Relaxed point defects in Mg2ZrSn2Se8 (P212121)

Each is one defect in a periodic cell, named by the atoms that it adds and removes. Nearby atoms may have rearranged, and its site needn't be the most stable one. Unless it was free, the lattice is the bulk crystal's, which may come from another functional.

One interstitial Cu atom (CuMg8Se32Sn8Zr4), relaxed in r2SCAN with the lattice free:
53
Lattice="-11.0945 -0.0045 -0.0103 0.0104 -0.0006 11.127 11.1096 11.141 11.1366" pbc="T T T"
Se -6.871 1.366 1.37
Se -1.494 1.431 1.434
Se -4.047 1.496 3.971
Sn -1.31 1.341 4.166
Se 1.342 1.348 4.171
Mg -5.51 0.052 5.531
Mg 0.05 5.518 5.534
Sn -9.747 1.292 6.826
Se -1.366 1.323 6.884
Sn -6.835 4.248 6.866
Se -4.178 4.248 6.868
Se -7.012 1.489 7.032
Se 1.516 4.089 7.082
Se 1.45 1.483 9.603
Se 4.064 4.11 9.616
Se 7.036 7.059 9.587
Se -4.093 1.369 9.686
Se -1.332 4.179 9.696
Sn -1.335 6.831 9.738
Se 1.372 6.906 9.731
Mg -6.869 1.374 9.766
Zr 1.303 4.17 9.939
Mg 5.52 5.611 11.075
Zr -4.241 1.475 12.253
Mg -1.312 4.138 12.407
Sn 1.368 6.906 12.439
Sn 4.206 9.851 12.411
Se 1.446 4.202 12.512
Se -1.345 6.884 12.459
Se 6.949 9.828 12.467
Se -4.088 4.123 12.56
Se 4.09 7.068 12.649
Se 1.49 9.665 12.612
Cu -2.758 8.33 13.748
Se -1.445 4.096 15.128
Se 1.513 7.04 15.19
Se 6.915 6.993 15.243
Se 4.149 9.677 15.176
Sn -4.161 4.286 15.341
Se 4.227 4.273 15.282
Se 9.692 9.716 15.275
Mg 1.391 9.773 15.335
Zr 4.224 6.999 15.514
Zr -1.227 9.736 17.877
Mg 6.931 6.97 17.992
Se -1.404 7.038 18.123
Se 4.158 6.966 18.072
Se 7.081 9.688 18.123
Se 1.387 9.766 18.058
Se -1.462 9.638 20.674
Sn 6.883 9.814 20.835
Se 4.236 9.784 20.881
Mg 0.019 11.106 22.198
